Relaxed structures from a DFT study of Ar on Rh's site at the 1/2⟨110⟩ 60° dislocation in Rh (Fm-3m)

They can include metastable forms and reference structures, such as a clean host or a free molecule. Learned potentials proposed many of the starting structures, and made any amorphous part.

The defect in the dipole's cell (ArRh629), relaxed in PBEsol with the first 423 atoms held:
630
Lattice="40.6923 0 -0.6684 1.2043 26.2167 0.6924 0 0 8.0214" pbc="T T T"
Rh 39.639 9.877 -0.299
Rh 22.783 5.244 -0.15
Rh 38.204 7.618 -0.202
Rh 35.098 9.699 -0.171
Rh 36.579 11.949 -0.233
Rh 33.527 14.043 -0.163
Rh 33.828 0.95 -0.06
Rh 30.61 3.037 -0.112
Rh 35.337 3.162 -0.056
Rh 27.461 5.187 -0.125
Rh 32.133 5.243 -0.098
Rh 36.815 5.379 -0.078
Rh 24.398 7.395 -0.107
Rh 29.011 7.377 -0.102
Rh 19.806 7.525 -0.113
Rh 33.62 7.463 -0.122
Rh 25.966 9.565 -0.075
Rh 30.534 9.587 -0.102
Rh 21.406 9.667 -0.066
Rh 32.038 11.811 -0.119
Rh 38.6 1.124 0.007
Rh 40.088 3.338 0.003
Rh 2.021 7.829 0.24
Rh 33.509 24.956 0.602
Rh 0.868 5.543 0.703
Rh 35.343 20.712 0.672
Rh 36.815 22.917 0.705
Rh 38.303 25.131 0.701
Rh 2.701 1.299 0.774
Rh 40.088 20.876 0.786
Rh 41.566 23.092 0.764
Rh 7.524 1.367 0.937
Rh 4.237 3.482 0.891
Rh 40.325 14.306 0.942
Rh 38.699 18.637 0.91
Rh 12.33 1.321 1.006
Rh 9.119 3.534 1.036
Rh 40.47 7.722 1.049
Rh 38.845 12.043 1.031
Rh 37.264 16.377 1.008
Rh 13.991 3.427 1.091
Rh 5.761 5.64 1.101
Rh 37.373 9.78 1.11
Rh 35.793 14.118 1.095
Rh 34.191 18.426 1.138
Rh 31.446 0.884 1.229
Rh 25.124 5.201 1.198
Rh 29.797 5.202 1.227
Rh 20.435 5.313 1.179
Rh 34.471 5.305 1.249
Rh 15.682 5.508 1.171
Rh 10.679 5.668 1.161
Rh 22.096 7.448 1.227
Rh 26.704 7.371 1.234
Rh 31.317 7.41 1.23
Rh 35.918 7.533 1.186
Rh 17.535 7.624 1.223
Rh 13.092 7.872 1.235
Rh 32.817 9.634 1.207
Rh 34.31 11.87 1.167
Rh 36.211 1.033 1.312
Rh 32.972 3.09 1.255
Rh 37.709 3.246 1.306
Rh 39.172 5.462 1.281
Rh 8.712 7.89 1.279
Rh 23.683 9.601 1.267
Rh 28.251 9.561 1.252
Rh 19.139 9.757 1.275
Rh 14.644 9.988 1.295
Rh 10.167 10.113 1.344
Rh 29.769 11.771 1.255
Rh 16.198 12.118 1.341
Rh 4.257 7.856 1.431
Rh 5.706 10.07 1.444
Rh 7.198 12.293 1.428
Rh 11.697 12.292 1.371
Rh 13.247 14.443 1.402
Rh 8.709 14.504 1.432
Rh 2.382 25.305 1.436
Rh 2.685 12.212 1.54
Rh 4.172 14.444 1.496
Rh 1.112 16.556 1.548
Rh 5.676 16.668 1.478
Rh 10.244 16.691 1.451
Rh 2.59 18.792 1.498
Rh 7.199 18.879 1.478
Rh 11.812 18.861 1.483
Rh 4.077 21.012 1.474
Rh 8.749 21.069 1.501
Rh 5.6 23.218 1.488
Rh 7.151 25.407 1.544
Rh 1.209 9.975 1.613
Rh 10.326 23.24 1.551
Rh 11.919 25.398 1.622
Rh 34.413 22.821 1.972
Rh 35.906 25.035 1.999
Rh 0.304 1.219 2.051
Rh 1.797 3.434 2.077
Rh 37.731 20.793 2.1
Rh 39.194 23.009 2.075
Rh 40.692 25.222 2.07
Rh 5.11 1.342 2.204
Rh 40.986 18.722 2.196
Rh 9.931 1.367 2.315
Rh 6.673 3.512 2.323
Rh 3.327 5.594 2.303
Rh 41.111 12.137 2.288
Rh 39.531 16.474 2.272
Rh 36.434 18.532 2.334
Rh 11.568 3.517 2.406
Rh 39.639 9.877 2.374
Rh 36.579 11.949 2.441
Rh 38.059 14.212 2.351
Rh 35.003 16.28 2.438
Rh 22.783 5.244 2.524
Rh 27.461 5.187 2.549
Rh 18.073 5.403 2.511
Rh 13.223 5.612 2.504
Rh 8.193 5.663 2.482
Rh 38.204 7.618 2.472
Rh 35.098 9.699 2.502
Rh 33.527 14.043 2.511
Rh 33.828 0.95 2.613
Rh 30.61 3.037 2.562
Rh 35.337 3.162 2.617
Rh 32.133 5.243 2.576
Rh 36.815 5.379 2.596
Rh 24.398 7.395 2.567
Rh 29.011 7.377 2.572
Rh 19.806 7.525 2.561
Rh 33.62 7.463 2.552
Rh 15.296 7.746 2.563
Rh 10.905 7.923 2.589
Rh 25.966 9.565 2.599
Rh 30.534 9.587 2.572
Rh 21.406 9.667 2.608
Rh 16.886 9.868 2.619
Rh 32.038 11.811 2.554
Rh 38.6 1.124 2.681
Rh 40.088 3.338 2.677
Rh 6.492 7.859 2.666
Rh 7.936 10.096 2.723
Rh 12.404 10.082 2.652
Rh 13.949 12.223 2.691
Rh 9.446 12.31 2.731
Rh 4.946 12.263 2.812
Rh 6.442 14.485 2.795
Rh 10.978 14.492 2.751
Rh 3.393 16.621 2.843
Rh 7.96 16.694 2.798
Rh 12.528 16.655 2.783
Rh 4.893 18.845 2.82
Rh 9.506 18.885 2.816
Rh 1.739 20.95 2.801
Rh 6.413 21.054 2.822
Rh 3.238 23.165 2.794
Rh 4.764 25.371 2.82
Rh 2.021 7.829 2.913
Rh 3.464 10.04 2.855
Rh 1.901 14.385 2.884
Rh 11.086 21.055 2.852
Rh 7.963 23.243 2.859
Rh 12.687 23.206 2.908
Rh 9.538 25.418 2.928
Rh 35.343 20.712 3.346
Rh 33.509 24.956 3.276
Rh 2.701 1.299 3.447
Rh 0.868 5.543 3.376
Rh 36.815 22.917 3.379
Rh 41.566 23.092 3.438
Rh 38.303 25.131 3.375
Rh 40.088 20.876 3.459
Rh 7.524 1.367 3.611
Rh 4.237 3.482 3.565
Rh 40.325 14.306 3.616
Rh 38.699 18.637 3.584
Rh 12.33 1.321 3.679
Rh 9.119 3.534 3.71
Rh 40.47 7.722 3.722
Rh 38.845 12.043 3.705
Rh 37.264 16.377 3.682
Rh 13.991 3.427 3.765
Rh 15.682 5.508 3.845
Rh 5.761 5.64 3.775
Rh 10.679 5.668 3.835
Rh 37.373 9.78 3.784
Rh 34.31 11.87 3.84
Rh 35.793 14.118 3.769
Rh 34.191 18.426 3.811
Rh 31.446 0.884 3.903
Rh 32.972 3.09 3.929
Rh 25.124 5.201 3.871
Rh 29.797 5.202 3.901
Rh 20.435 5.313 3.852
Rh 34.471 5.305 3.923
Rh 22.096 7.448 3.901
Rh 26.704 7.371 3.908
Rh 31.317 7.41 3.904
Rh 35.918 7.533 3.86
Rh 17.535 7.624 3.897
Rh 13.092 7.872 3.909
Rh 23.683 9.601 3.941
Rh 28.251 9.561 3.926
Rh 32.817 9.634 3.881
Rh 19.139 9.757 3.949
Rh 29.769 11.771 3.929
Rh 36.211 1.033 3.985
Rh 37.709 3.246 3.98
Rh 39.172 5.462 3.955
Rh 8.712 7.89 3.953
Rh 14.644 9.988 3.969
Rh 10.167 10.113 4.018
Rh 16.198 12.118 4.015
Rh 11.697 12.292 4.044
Rh 4.257 7.856 4.105
Rh 5.706 10.07 4.117
Rh 7.198 12.293 4.102
Rh 13.247 14.443 4.076
Rh 8.709 14.504 4.106
Rh 10.244 16.691 4.125
Rh 4.077 21.012 4.148
Rh 2.382 25.305 4.11
Rh 2.685 12.212 4.213
Rh 4.172 14.444 4.17
Rh 1.112 16.556 4.222
Rh 5.676 16.668 4.152
Rh 2.59 18.792 4.172
Rh 7.199 18.879 4.152
Rh 11.812 18.861 4.156
Rh 8.749 21.069 4.175
Rh 5.6 23.218 4.161
Rh 10.326 23.24 4.225
Rh 7.151 25.407 4.217
Rh 1.209 9.975 4.286
Rh 11.919 25.398 4.295
Rh 34.413 22.821 4.646
Rh 0.304 1.219 4.725
Rh 39.194 23.009 4.749
Rh 35.906 25.035 4.672
Rh 40.692 25.222 4.744
Rh 1.797 3.434 4.751
Rh 37.731 20.793 4.774
Rh 5.11 1.342 4.877
Rh 39.531 16.474 4.946
Rh 40.986 18.722 4.87
Rh 9.931 1.367 4.989
Rh 6.672 3.512 4.996
Rh 3.327 5.594 4.977
Rh 39.639 9.877 5.048
Rh 41.111 12.137 4.962
Rh 38.059 14.212 5.025
Rh 36.434 18.532 5.008
Rh 11.568 3.517 5.079
Rh 38.204 7.618 5.146
Rh 36.579 11.949 5.114
Rh 35.003 16.28 5.112
Rh 30.61 3.037 5.236
Rh 22.783 5.244 5.198
Rh 27.461 5.187 5.223
Rh 32.133 5.243 5.25
Rh 18.073 5.403 5.184
Rh 13.223 5.612 5.177
Rh 8.193 5.663 5.156
Rh 24.398 7.395 5.241
Rh 29.011 7.377 5.246
Rh 19.806 7.525 5.234
Rh 33.62 7.463 5.226
Rh 15.296 7.746 5.237
Rh 30.534 9.587 5.246
Rh 35.098 9.699 5.176
Rh 32.038 11.811 5.228
Rh 33.527 14.043 5.185
Rh 33.828 0.95 5.287
Rh 35.337 3.162 5.291
Rh 40.088 3.338 5.35
Rh 36.815 5.379 5.27
Rh 6.492 7.859 5.34
Rh 10.905 7.923 5.263
Rh 25.966 9.565 5.272
Rh 21.406 9.667 5.282
Rh 16.886 9.868 5.293
Rh 12.404 10.082 5.325
Rh 38.6 1.124 5.354
Rh 7.936 10.096 5.397
Rh 13.949 12.223 5.365
Rh 9.446 12.31 5.404
Rh 10.978 14.492 5.425
Rh 3.464 10.04 5.529
Rh 4.946 12.263 5.486
Rh 6.442 14.485 5.469
Rh 3.393 16.621 5.517
Rh 7.96 16.694 5.472
Rh 12.528 16.655 5.456
Rh 4.893 18.845 5.494
Rh 9.506 18.885 5.49
Rh 1.739 20.95 5.475
Rh 6.413 21.054 5.496
Rh 11.086 21.055 5.526
Rh 3.238 23.165 5.468
Rh 7.963 23.243 5.533
Rh 4.764 25.371 5.494
Rh 2.021 7.829 5.587
Rh 1.901 14.385 5.557
Rh 12.687 23.206 5.582
Rh 9.538 25.418 5.602
Rh 33.509 24.956 5.95
Rh 0.868 5.543 6.05
Rh 35.343 20.712 6.02
Rh 38.303 25.131 6.049
Rh 2.701 1.299 6.121
Rh 40.088 20.876 6.133
Rh 36.815 22.917 6.052
Rh 41.566 23.092 6.112
Rh 4.237 3.482 6.239
Rh 7.524 1.367 6.284
Rh 40.325 14.306 6.29
Rh 38.699 18.637 6.258
Rh 12.33 1.321 6.353
Rh 13.991 3.427 6.438
Rh 9.119 3.534 6.383
Rh 5.761 5.64 6.449
Rh 40.47 7.722 6.396
Rh 38.845 12.043 6.378
Rh 35.793 14.118 6.442
Rh 37.264 16.377 6.356
Rh 25.124 5.201 6.545
Rh 20.435 5.313 6.526
Rh 15.682 5.508 6.518
Rh 10.679 5.668 6.509
Rh 35.918 7.533 6.533
Rh 37.373 9.78 6.457
Rh 34.31 11.87 6.514
Rh 34.191 18.426 6.485
Rh 31.446 0.884 6.576
Rh 32.972 3.09 6.603
Rh 29.797 5.202 6.575
Rh 34.471 5.305 6.596
Rh 39.172 5.462 6.629
Rh 22.096 7.448 6.574
Rh 26.704 7.371 6.581
Rh 31.317 7.41 6.577
Rh 17.535 7.624 6.571
Rh 8.712 7.89 6.627
Rh 13.092 7.872 6.583
Rh 23.683 9.601 6.614
Rh 28.251 9.561 6.599
Rh 32.817 9.634 6.554
Rh 19.139 9.757 6.622
Rh 14.644 9.988 6.643
Rh 29.769 11.771 6.602
Rh 36.211 1.033 6.659
Rh 37.709 3.246 6.654
Rh 10.167 10.113 6.691
Rh 16.198 12.118 6.689
Rh 11.697 12.292 6.718
Rh 4.257 7.856 6.778
Rh 5.706 10.071 6.791
Rh 7.198 12.293 6.775
Rh 4.172 14.444 6.843
Rh 13.247 14.443 6.75
Rh 8.709 14.504 6.78
Rh 5.676 16.668 6.826
Rh 10.244 16.691 6.799
Rh 2.59 18.792 6.846
Rh 7.199 18.879 6.826
Rh 11.812 18.861 6.83
Rh 4.077 21.012 6.821
Rh 8.749 21.069 6.848
Rh 5.6 23.218 6.835
Rh 2.382 25.305 6.784
Rh 2.685 12.212 6.887
Rh 1.112 16.556 6.895
Rh 10.326 23.24 6.898
Rh 7.151 25.407 6.891
Rh 1.209 9.975 6.96
Rh 11.919 25.398 6.969
Rh 34.413 22.821 7.319
Rh 35.906 25.035 7.346
Rh 0.304 1.219 7.398
Rh 1.797 3.434 7.424
Rh 37.731 20.793 7.447
Rh 39.194 23.009 7.422
Rh 40.692 25.222 7.417
Rh 40.986 18.722 7.544
Rh 5.11 1.342 7.551
Rh 41.111 12.137 7.635
Rh 39.531 16.474 7.62
Rh 9.931 1.367 7.662
Rh 6.672 3.512 7.67
Rh 3.327 5.594 7.651
Rh 38.059 14.212 7.698
Rh 36.434 18.532 7.681
Rh 11.568 3.517 7.753
Rh 8.193 5.663 7.829
Rh 35.003 16.28 7.785
Rh 18.073 5.403 7.858
Rh 13.223 5.612 7.851
Rh 15.296 7.746 7.911
Rh 10.905 7.924 7.936
Rh 6.492 7.859 8.014
Rh 16.886 9.868 7.967
Rh 12.404 10.082 7.999
Rh 13.949 12.223 8.038
Rh 7.936 10.096 8.07
Rh 9.446 12.31 8.078
Rh 6.442 14.485 8.143
Rh 10.978 14.492 8.1
Rh 7.96 16.694 8.146
Rh 12.528 16.655 8.131
Rh 1.739 20.95 8.149
Rh 3.238 23.165 8.142
Rh 3.464 10.04 8.202
Rh 4.946 12.263 8.16
Rh 1.901 14.385 8.232
Rh 3.393 16.621 8.191
Rh 4.893 18.845 8.168
Rh 9.506 18.885 8.164
Rh 6.413 21.054 8.171
Rh 11.086 21.055 8.2
Rh 7.963 23.243 8.207
Rh 4.764 25.371 8.168
Rh 12.687 23.206 8.256
Rh 9.538 25.418 8.276
Rh 19.522 1.012 -0.274
Rh 24.294 0.856 -0.236
Rh 29.067 0.859 -0.162
Rh 25.886 3.016 -0.171
Rh 21.159 3.112 -0.205
Rh 27.502 11.752 -0.058
Rh 29.012 13.963 -0.055
Rh 22.964 11.808 -0.028
Rh 24.513 13.953 0
Rh 26.039 16.144 0.025
Rh 23.1 18.322 0.125
Rh 27.498 18.372 0.088
Rh 25.773 20.571 0.243
Rh 20.403 20.741 0.228
Rh 30.489 20.614 0.291
Rh 27.172 22.75 0.374
Rh 22.156 22.892 0.36
Rh 23.891 24.923 0.382
Rh 31.993 22.777 0.5
Rh 28.721 24.909 0.456
Rh 17.127 1.121 1.045
Rh 26.676 0.84 1.131
Rh 21.916 0.91 1.08
Rh 23.523 3.046 1.146
Rh 18.78 3.207 1.119
Rh 28.246 3.014 1.193
Rh 31.266 13.99 1.235
Rh 32.747 16.212 1.192
Rh 25.235 11.761 1.297
Rh 20.698 11.892 1.318
Rh 26.763 13.949 1.315
Rh 28.269 16.162 1.32
Rh 22.256 14.022 1.354
Rh 17.761 14.251 1.382
Rh 23.802 16.158 1.386
Rh 19.317 16.385 1.426
Rh 14.801 16.587 1.442
Rh 25.286 18.352 1.444
Rh 29.722 18.387 1.374
Rh 20.91 18.52 1.47
Rh 16.393 18.727 1.488
Rh 13.418 21.012 1.528
Rh 22.936 20.636 1.616
Rh 28.099 20.598 1.581
Rh 18.091 20.854 1.551
Rh 24.639 22.702 1.647
Rh 19.79 22.949 1.624
Rh 15.044 23.144 1.589
Rh 29.575 22.76 1.748
Rh 21.469 25.039 1.709
Rh 16.681 25.251 1.662
Rh 32.904 20.659 1.765
Rh 26.289 24.881 1.753
Rh 31.113 24.92 1.858
Rh 24.294 0.85 2.437
Rh 19.53 0.998 2.401
Rh 14.729 1.23 2.365
Rh 16.393 3.314 2.443
Rh 29.063 0.853 2.512
Rh 25.884 3.015 2.503
Rh 21.156 3.112 2.468
Rh 22.965 11.81 2.645
Rh 27.502 11.752 2.616
Rh 29.013 13.962 2.618
Rh 30.504 16.18 2.601
Rh 31.955 18.394 2.612
Rh 18.444 11.998 2.666
Rh 24.509 13.973 2.673
Rh 20.007 14.135 2.706
Rh 15.508 14.359 2.729
Rh 26.041 16.149 2.695
Rh 21.556 16.257 2.747
Rh 17.067 16.496 2.772
Rh 23.11 18.348 2.796
Rh 27.491 18.38 2.763
Rh 18.667 18.627 2.823
Rh 14.108 18.808 2.823
Rh 25.579 20.584 2.887
Rh 20.487 20.752 2.885
Rh 15.766 20.944 2.873
Rh 17.415 23.059 2.941
Rh 30.477 20.616 2.961
Rh 27.126 22.717 3.036
Rh 22.212 22.825 2.987
Rh 19.066 25.148 3.018
Rh 14.297 25.341 2.981
Rh 23.893 24.916 3.063
Rh 28.696 24.893 3.127
Rh 31.997 22.774 3.172
Rh 17.129 1.121 3.72
Rh 26.674 0.838 3.802
Rh 21.917 0.908 3.754
Rh 23.523 3.046 3.82
Rh 18.78 3.208 3.792
Rh 28.246 3.014 3.867
Rh 31.266 13.99 3.909
Rh 32.747 16.212 3.866
Rh 25.234 11.762 3.968
Rh 20.698 11.891 3.991
Rh 26.762 13.949 3.987
Rh 22.255 14.02 4.029
Rh 28.27 16.162 3.991
Rh 29.722 18.386 4.045
Rh 17.76 14.251 4.055
Rh 23.806 16.147 4.058
Rh 19.316 16.383 4.099
Rh 14.801 16.587 4.115
Rh 25.288 18.344 4.132
Rh 20.907 18.519 4.165
Rh 16.393 18.726 4.161
Rh 22.961 20.592 4.171
Rh 28.106 20.593 4.246
Rh 18.093 20.853 4.209
Rh 13.417 21.011 4.2
Rh 19.797 22.947 4.288
Rh 15.044 23.143 4.263
Rh 16.681 25.251 4.336
Rh 32.908 20.658 4.44
Rh 24.646 22.688 4.352
Rh 29.583 22.759 4.418
Rh 26.286 24.878 4.423
Rh 21.473 25.031 4.377
Rh 31.116 24.921 4.528
Rh 14.73 1.229 5.039
Rh 24.293 0.855 5.109
Rh 19.521 1.014 5.073
Rh 21.158 3.113 5.141
Rh 16.392 3.315 5.117
Rh 29.067 0.858 5.186
Rh 25.885 3.016 5.177
Rh 22.964 11.808 5.318
Rh 27.501 11.753 5.289
Rh 18.442 11.996 5.339
Rh 24.512 13.954 5.349
Rh 29.012 13.963 5.291
Rh 30.503 16.18 5.275
Rh 31.956 18.391 5.285
Rh 20.005 14.126 5.379
Rh 15.507 14.357 5.403
Rh 26.041 16.141 5.368
Rh 21.55 16.239 5.42
Rh 17.063 16.495 5.446
Rh 23.099 18.289 5.445
Rh 27.5 18.368 5.433
Rh 18.659 18.626 5.497
Rh 14.108 18.807 5.496
Rh 25.765 20.561 5.529
Rh 20.406 20.729 5.543
Rh 15.753 20.943 5.546
Rh 30.491 20.614 5.635
Rh 22.167 22.867 5.627
Rh 17.414 23.055 5.614
Rh 27.179 22.742 5.705
Rh 23.886 24.914 5.739
Rh 19.07 25.143 5.692
Rh 14.297 25.341 5.655
Rh 31.993 22.777 5.844
Rh 28.723 24.907 5.799
Rh 21.912 0.913 6.427
Rh 17.128 1.12 6.393
Rh 26.676 0.842 6.476
Rh 23.524 3.048 6.494
Rh 28.251 3.02 6.541
Rh 18.782 3.206 6.466
Rh 32.747 16.212 6.54
Rh 25.234 11.76 6.644
Rh 31.265 13.99 6.583
Rh 20.699 11.89 6.666
Rh 26.763 13.947 6.662
Rh 22.257 14.021 6.703
Rh 17.76 14.25 6.729
Rh 23.805 16.158 6.737
Rh 28.269 16.16 6.667
Rh 29.725 18.389 6.721
Rh 19.309 16.369 6.773
Rh 14.801 16.587 6.789
Rh 25.294 18.343 6.795
Rh 20.889 18.486 6.824
Rh 16.393 18.729 6.835
Rh 28.108 20.597 6.924
Ar 23.129 20.715 6.918
Rh 18.096 20.853 6.89
Rh 13.42 21.012 6.875
Rh 15.047 23.143 6.936
Rh 24.825 22.798 7.025
Rh 19.82 22.936 6.963
Rh 21.475 25.036 7.048
Rh 16.681 25.252 7.01
Rh 32.896 20.659 7.112
Rh 29.587 22.761 7.095
Rh 26.327 24.907 7.1
Rh 31.12 24.923 7.204
Rh 14.73 1.23 7.712
Rh 16.392 3.315 7.791
Rh 30.503 16.18 7.948
Rh 18.444 11.997 8.013
Rh 31.957 18.39 7.96
Rh 20.006 14.128 8.054
Rh 15.507 14.357 8.077
Rh 21.552 16.245 8.095
Rh 17.064 16.496 8.12
Rh 18.66 18.628 8.173
Rh 14.108 18.807 8.171
Rh 15.754 20.943 8.22
Rh 17.415 23.055 8.286
Rh 14.297 25.341 8.329
Rh 19.07 25.145 8.364
